Relaxed structures from a DFT study of W(CH3)4 adsorbed on Si-terminated tetragonal WSi2(112)

They can include metastable forms and reference structures, such as a clean host or a free molecule. Learned potentials proposed many of the starting structures, and made any amorphous part.

A slab (C4H12Si60W25), relaxed in rev-vdW-DF2 with the first 48 atoms held:
101
Lattice="12.8777 0 0 -3.2607 9.6582 0 0 0 25" pbc="T T F"
Si 3.079 3.092 6
Si 9.518 3.092 6
Si -0.154 6.311 6
Si 6.285 6.311 6
Si 3.051 9.531 6
Si 9.49 9.531 6
Si 5.51 2.3 6.67
Si 11.949 2.3 6.67
Si 2.276 5.519 6.67
Si 8.715 5.519 6.67
Si -0.957 8.739 6.67
Si 5.482 8.739 6.67
W 1.479 1.485 7.322
W 7.918 1.485 7.322
W 4.685 4.705 7.322
W 11.124 4.705 7.322
W 1.451 7.924 7.322
W 7.89 7.924 7.322
Si 3.887 0.671 7.973
Si 10.326 0.671 7.973
Si 0.654 3.89 7.973
Si 7.093 3.89 7.973
Si 3.86 7.109 7.973
Si 10.299 7.109 7.973
Si 3.085 3.098 8.643
Si 9.524 3.098 8.643
Si -0.148 6.317 8.643
Si 6.29 6.317 8.643
Si 3.057 9.537 8.643
Si 9.496 9.537 8.643
W 5.493 2.283 9.294
W 11.932 2.283 9.294
W 2.26 5.503 9.294
W 8.699 5.503 9.294
W -0.973 8.722 9.294
W 5.465 8.722 9.294
Si 1.462 1.468 9.946
Si 7.901 1.468 9.946
Si 4.668 4.688 9.946
Si 11.107 4.688 9.946
Si 1.435 7.907 9.946
Si 7.874 7.907 9.946
Si 3.893 0.676 10.616
Si 10.332 0.676 10.616
Si 0.66 3.896 10.616
Si 7.099 3.896 10.616
Si 3.866 7.115 10.616
Si 10.304 7.115 10.616
W 3.079 3.08 11.287
W 9.522 3.088 11.268
W -0.16 6.313 11.267
W 6.276 6.321 11.263
W 3.037 9.527 11.275
W 9.497 9.532 11.286
Si 5.519 2.288 11.899
Si 11.94 2.292 11.882
Si 2.272 5.513 11.886
Si 8.707 5.523 11.87
Si -0.953 8.733 11.896
Si 5.472 8.743 11.888
Si 1.433 1.473 12.726
Si 4.67 4.705 12.727
Si 11.081 4.687 12.741
Si 1.418 7.902 12.742
Si 7.862 1.477 12.802
Si 7.847 7.908 12.763
W 7.122 3.937 13.148
W 10.345 0.708 13.185
W 0.685 3.92 13.182
W 3.889 7.126 13.18
W 10.325 7.13 13.174
W 3.938 0.719 13.292
Si 3.003 3.116 13.869
Si 9.445 3.093 13.885
Si -0.209 6.31 13.867
Si 6.252 6.324 13.878
Si 3.031 9.511 13.889
Si 9.411 9.54 13.896
Si 11.823 2.548 14.389
Si 8.66 5.66 14.36
Si 2.144 5.77 14.399
Si -1.156 8.886 14.424
Si 5.422 8.899 14.411
Si 5.297 2.845 14.562
W 3.654 0.422 15.888
H 1.551 2.175 16.258
H 0.886 7.398 16.346
C 5.405 3.353 16.409
H 5.303 4.452 16.375
H 6.356 0.812 16.521
H 6.406 3.116 16.795
C 5.543 0.163 16.882
C 2.257 1.617 16.897
H -0.764 7.723 16.921
C 0.256 8.139 16.875
H 2.677 8.809 17.048
H 4.647 2.962 17.097
H 1.676 0.881 17.489
H 2.72 2.323 17.609
H 5.212 0.557 17.87
H 0.656 8.217 17.901

A slab (C4H12Si60W25), relaxed in rev-vdW-DF2 with the first 48 atoms held:
101
Lattice="12.8777 0 0 -3.2607 9.6582 0 0 0 25" pbc="T T F"
Si 3.079 3.092 6
Si 9.518 3.092 6
Si -0.154 6.311 6
Si 6.285 6.311 6
Si 3.051 9.531 6
Si 9.49 9.531 6
Si 5.51 2.3 6.67
Si 11.949 2.3 6.67
Si 2.276 5.519 6.67
Si 8.715 5.519 6.67
Si -0.957 8.739 6.67
Si 5.482 8.739 6.67
W 1.479 1.485 7.322
W 7.918 1.485 7.322
W 4.685 4.705 7.322
W 11.124 4.705 7.322
W 1.451 7.924 7.322
W 7.89 7.924 7.322
Si 3.887 0.671 7.973
Si 10.326 0.671 7.973
Si 0.654 3.89 7.973
Si 7.093 3.89 7.973
Si 3.86 7.109 7.973
Si 10.299 7.109 7.973
Si 3.085 3.098 8.643
Si 9.524 3.098 8.643
Si -0.148 6.317 8.643
Si 6.29 6.317 8.643
Si 3.057 9.537 8.643
Si 9.496 9.537 8.643
W 5.493 2.283 9.294
W 11.932 2.283 9.294
W 2.26 5.503 9.294
W 8.699 5.503 9.294
W -0.973 8.722 9.294
W 5.465 8.722 9.294
Si 1.462 1.468 9.946
Si 7.901 1.468 9.946
Si 4.668 4.688 9.946
Si 11.107 4.688 9.946
Si 1.435 7.907 9.946
Si 7.874 7.907 9.946
Si 3.893 0.676 10.616
Si 10.332 0.676 10.616
Si 0.66 3.896 10.616
Si 7.099 3.896 10.616
Si 3.866 7.115 10.616
Si 10.304 7.115 10.616
W 3.08 3.095 11.277
W 9.512 3.09 11.277
W -0.162 6.308 11.273
W 6.285 6.317 11.298
W 3.054 9.509 11.308
W 9.491 9.529 11.266
Si 5.515 2.288 11.888
Si 11.948 2.306 11.876
Si 2.253 5.513 11.87
Si 8.713 5.511 11.891
Si -0.969 8.741 11.878
Si 5.477 8.753 11.876
Si 4.676 4.667 12.718
Si 1.421 7.905 12.721
Si 7.908 7.91 12.696
Si 7.887 1.421 12.812
Si 1.46 1.455 12.763
Si 11.113 4.675 12.76
W 3.917 0.702 13.179
W 10.362 0.695 13.168
W 0.684 3.928 13.186
W 7.121 3.925 13.191
W 3.883 7.099 13.209
W 10.32 7.145 13.185
Si 9.523 3.031 13.886
Si 3.093 3.057 13.871
Si -0.135 6.28 13.891
Si 6.299 6.262 13.912
Si 9.491 9.495 13.887
Si 3.016 9.488 13.999
Si -0.741 2.233 14.363
Si 5.69 2.244 14.399
Si 8.956 5.4 14.401
Si -0.785 8.674 14.382
Si 2.51 5.389 14.486
Si 5.834 8.644 14.505
W 3.822 7.475 15.71
H 8.357 0.674 16.195
H 1.161 8.156 16.169
C 5.3 9.263 16.343
C 2.452 5.427 16.439
H 2.855 4.443 16.725
H 5.335 5.347 16.741
H 1.387 5.509 16.704
C 2.108 8.39 16.696
H 2.142 9.486 16.819
H 6.243 9.111 16.893
C 5.288 6.424 16.978
H 6.316 6.817 16.955
H 2.973 6.122 17.134
H 4.498 8.91 17.055
H 2.015 7.947 17.708
H 4.947 6.508 18.03

A slab (C4H12Si60W25), relaxed in rev-vdW-DF2 with the first 48 atoms held:
101
Lattice="12.8777 0 0 -3.2607 9.6582 0 0 0 25" pbc="T T F"
Si 3.079 3.092 6
Si 9.518 3.092 6
Si -0.154 6.311 6
Si 6.285 6.311 6
Si 3.051 9.531 6
Si 9.49 9.531 6
Si 5.51 2.3 6.67
Si 11.949 2.3 6.67
Si 2.276 5.519 6.67
Si 8.715 5.519 6.67
Si -0.957 8.739 6.67
Si 5.482 8.739 6.67
W 1.479 1.485 7.322
W 7.918 1.485 7.322
W 4.685 4.705 7.322
W 11.124 4.705 7.322
W 1.451 7.924 7.322
W 7.89 7.924 7.322
Si 3.887 0.671 7.973
Si 10.326 0.671 7.973
Si 0.654 3.89 7.973
Si 7.093 3.89 7.973
Si 3.86 7.109 7.973
Si 10.299 7.109 7.973
Si 3.085 3.098 8.643
Si 9.524 3.098 8.643
Si -0.148 6.317 8.643
Si 6.29 6.317 8.643
Si 3.057 9.537 8.643
Si 9.496 9.537 8.643
W 5.493 2.283 9.294
W 11.932 2.283 9.294
W 2.26 5.503 9.294
W 8.699 5.503 9.294
W -0.973 8.722 9.294
W 5.465 8.722 9.294
Si 1.462 1.468 9.946
Si 7.901 1.468 9.946
Si 4.668 4.688 9.946
Si 11.107 4.688 9.946
Si 1.435 7.907 9.946
Si 7.874 7.907 9.946
Si 3.893 0.676 10.616
Si 10.332 0.676 10.616
Si 0.66 3.896 10.616
Si 7.099 3.896 10.616
Si 3.866 7.115 10.616
Si 10.304 7.115 10.616
W 3.073 3.088 11.273
W 9.507 3.091 11.318
W -0.158 6.303 11.277
W 6.281 6.3 11.266
W 3.053 9.527 11.277
W 9.491 9.53 11.267
Si 5.49 2.307 11.843
Si 11.942 2.294 11.884
Si 2.269 5.518 11.882
Si 8.7 5.514 11.904
Si -0.95 8.748 11.864
Si 5.481 8.73 11.884
Si 7.934 1.436 12.715
Si 11.114 4.671 12.748
Si 7.877 7.881 12.737
Si 1.461 1.45 12.763
Si 4.665 4.668 12.753
Si 1.438 7.889 12.77
W 3.915 0.709 13.181
W 10.374 0.68 13.177
W 0.674 3.923 13.184
W 7.113 3.921 13.22
W 3.896 7.136 13.183
W 10.344 7.159 13.16
Si 3.079 3.053 13.89
Si -0.149 6.266 13.896
Si 6.284 6.251 13.879
Si 3.084 9.456 13.894
Si 9.497 9.472 13.888
Si 9.528 2.984 13.977
Si 5.756 2.139 14.275
Si -0.69 2.171 14.387
Si 2.479 5.428 14.391
Si 5.784 8.582 14.395
Si -0.764 8.655 14.351
Si 9.062 5.555 14.464
W 8 3.91 15.908
H 7.875 1.266 16.162
H 10.741 3.558 16.637
H 9.554 1.614 16.674
C 8.521 1.982 16.714
H 5.329 4.342 16.695
H 6.759 6.288 16.706
H 8.497 6.709 16.757
C 9.956 4.277 16.918
H 10.384 5.29 16.86
C 7.769 5.896 16.906
H 5.726 2.615 16.968
C 6.127 3.645 16.995
H 8.185 1.986 17.767
H 9.704 4.091 17.979
H 7.812 5.625 17.975
H 6.377 3.848 18.053

A slab (C4H12Si60W25), relaxed in rev-vdW-DF2 with the first 48 atoms held:
101
Lattice="12.8777 0 0 -3.2607 9.6582 0 0 0 25" pbc="T T F"
Si 3.079 3.092 6
Si 9.518 3.092 6
Si -0.154 6.311 6
Si 6.285 6.311 6
Si 3.051 9.531 6
Si 9.49 9.531 6
Si 5.51 2.3 6.67
Si 11.949 2.3 6.67
Si 2.276 5.519 6.67
Si 8.715 5.519 6.67
Si -0.957 8.739 6.67
Si 5.482 8.739 6.67
W 1.479 1.485 7.322
W 7.918 1.485 7.322
W 4.685 4.705 7.322
W 11.124 4.705 7.322
W 1.451 7.924 7.322
W 7.89 7.924 7.322
Si 3.887 0.671 7.973
Si 10.326 0.671 7.973
Si 0.654 3.89 7.973
Si 7.093 3.89 7.973
Si 3.86 7.109 7.973
Si 10.299 7.109 7.973
Si 3.085 3.098 8.643
Si 9.524 3.098 8.643
Si -0.148 6.317 8.643
Si 6.29 6.317 8.643
Si 3.057 9.537 8.643
Si 9.496 9.537 8.643
W 5.493 2.283 9.294
W 11.932 2.283 9.294
W 2.26 5.503 9.294
W 8.699 5.503 9.294
W -0.973 8.722 9.294
W 5.465 8.722 9.294
Si 1.462 1.468 9.946
Si 7.901 1.468 9.946
Si 4.668 4.688 9.946
Si 11.107 4.688 9.946
Si 1.435 7.907 9.946
Si 7.874 7.907 9.946
Si 3.893 0.676 10.616
Si 10.332 0.676 10.616
Si 0.66 3.896 10.616
Si 7.099 3.896 10.616
Si 3.866 7.115 10.616
Si 10.304 7.115 10.616
W 3.072 3.084 11.268
W 9.514 3.093 11.277
W -0.152 6.3 11.317
W 6.283 6.311 11.268
W 3.041 9.529 11.275
W 9.485 9.531 11.267
Si 11.954 2.284 11.842
Si 5.508 2.29 11.882
Si 2.273 5.504 11.902
Si 8.705 5.518 11.881
Si -0.96 8.733 11.884
Si 5.487 8.748 11.866
Si 11.077 4.719 12.719
Si 1.443 1.47 12.751
Si 7.878 1.474 12.771
Si 4.648 4.681 12.752
Si 1.419 7.912 12.756
Si 7.851 7.911 12.756
W 3.915 0.692 13.187
W 10.36 0.7 13.182
W 0.691 3.908 13.222
W 7.118 3.928 13.186
W 3.91 7.155 13.16
W 10.315 7.152 13.169
Si 3.043 3.085 13.882
Si 9.447 3.122 13.893
Si 6.224 6.312 13.889
Si 3.005 9.536 13.893
Si 9.447 9.544 13.879
Si -0.255 6.319 13.978
Si 11.8 2.532 14.277
Si 5.411 2.513 14.393
Si 8.589 5.785 14.391
Si 5.398 8.928 14.354
Si -1.078 8.955 14.392
Si 2.337 5.824 14.456
W 0.682 4.794 15.911
H 10.922 4.639 16.176
H 0.3 7.531 16.633
H 1.161 2.132 16.69
H 3.087 3.589 16.706
C -1.246 5.297 16.722
H -1.628 6.324 16.679
H 3.479 5.333 16.754
H 2.04 7.201 16.827
C 2.677 4.593 16.901
C 1.035 6.758 16.907
H -0.57 2.501 16.973
C 0.454 2.918 16.999
H -1.236 4.965 17.777
H 2.403 4.636 17.97
H 0.871 6.511 17.972
H 0.658 3.163 18.057

A slab (C4H12Si60W25), relaxed in rev-vdW-DF2 with the first 48 atoms held:
101
Lattice="12.8777 0 0 -3.2607 9.6582 0 0 0 25" pbc="T T F"
Si 3.079 3.092 6
Si 9.518 3.092 6
Si -0.154 6.311 6
Si 6.285 6.311 6
Si 3.051 9.531 6
Si 9.49 9.531 6
Si 5.51 2.3 6.67
Si 11.949 2.3 6.67
Si 2.276 5.519 6.67
Si 8.715 5.519 6.67
Si -0.957 8.739 6.67
Si 5.482 8.739 6.67
W 1.479 1.485 7.322
W 7.918 1.485 7.322
W 4.685 4.705 7.322
W 11.124 4.705 7.322
W 1.451 7.924 7.322
W 7.89 7.924 7.322
Si 3.887 0.671 7.973
Si 10.326 0.671 7.973
Si 0.654 3.89 7.973
Si 7.093 3.89 7.973
Si 3.86 7.109 7.973
Si 10.299 7.109 7.973
Si 3.085 3.098 8.643
Si 9.524 3.098 8.643
Si -0.148 6.317 8.643
Si 6.29 6.317 8.643
Si 3.057 9.537 8.643
Si 9.496 9.537 8.643
W 5.493 2.283 9.294
W 11.932 2.283 9.294
W 2.26 5.503 9.294
W 8.699 5.503 9.294
W -0.973 8.722 9.294
W 5.465 8.722 9.294
Si 1.462 1.468 9.946
Si 7.901 1.468 9.946
Si 4.668 4.688 9.946
Si 11.107 4.688 9.946
Si 1.435 7.907 9.946
Si 7.874 7.907 9.946
Si 3.893 0.676 10.616
Si 10.332 0.676 10.616
Si 0.66 3.896 10.616
Si 7.099 3.896 10.616
Si 3.866 7.115 10.616
Si 10.304 7.115 10.616
W 9.482 9.536 11.249
W 3.082 3.088 11.26
W 9.517 3.09 11.276
W -0.156 6.306 11.297
W 6.289 6.309 11.252
W 3.048 9.531 11.262
Si 5.512 2.306 11.873
Si 11.951 2.286 11.924
Si 2.28 5.503 11.883
Si 8.708 5.51 11.927
Si 5.474 8.747 11.868
Si -0.978 8.752 11.877
Si 11.12 4.692 12.597
Si 1.461 7.94 12.713
Si 1.424 1.474 12.832
Si 7.916 1.46 12.775
Si 4.656 4.663 12.785
Si 7.882 7.863 12.794
W 3.917 0.718 13.17
W 10.353 0.691 13.174
W 0.664 3.922 13.201
W 7.123 3.919 13.181
W 3.892 7.143 13.164
W 10.328 7.119 13.189
Si 6.275 6.243 13.839
Si 9.46 9.494 13.834
Si 3.058 3.069 13.881
Si 9.579 3.133 13.933
Si -0.11 6.376 13.897
Si 3.059 9.486 13.878
Si 5.715 8.633 14.347
Si 5.72 2.228 14.364
Si 2.386 5.534 14.37
Si -0.884 8.79 14.354
Si 11.838 2.311 14.746
Si 8.861 5.406 14.755
W -1.537 4.817 15.138
H 11.479 0.459 16.405
H 7.012 5.043 16.419
C 7.96 5.598 16.44
C 11.978 1.436 16.452
H 10.147 7.105 16.535
H 0.657 3.55 16.598
H 7.743 6.66 16.64
H 0.157 1.281 16.723
C -0.075 4.355 16.734
C -1.947 6.353 16.694
H 0.501 5.294 16.836
H -0.997 6.906 16.82
H 11.514 2.042 17.244
H 8.582 5.221 17.265
H -0.588 4.194 17.699
H 10.727 5.852 17.657
